Relaxed crystal structures

Na8Si7O18 (R-3c), relaxed in r2SCAN:
{"group": "R-3c", "cell": {"a": 9.892, "c": 25.945}, "sites": [["Na", "12c", 0, 0, 0.1323], ["Na", "18d", 0.5, 0, 0], ["Na", "18e", 0.4976, 0, 0.25], ["Si", "6a", 0, 0, 0.25], ["Si", "36f", 0.8466, 0.1577, 0.0361], ["O", "36f", 0.7311, 0.9917, 0.0049], ["O", "36f", 0.7493, 0.2488, 0.0406], ["O", "36f", 0.9048, 0.1259, 0.0886]]}
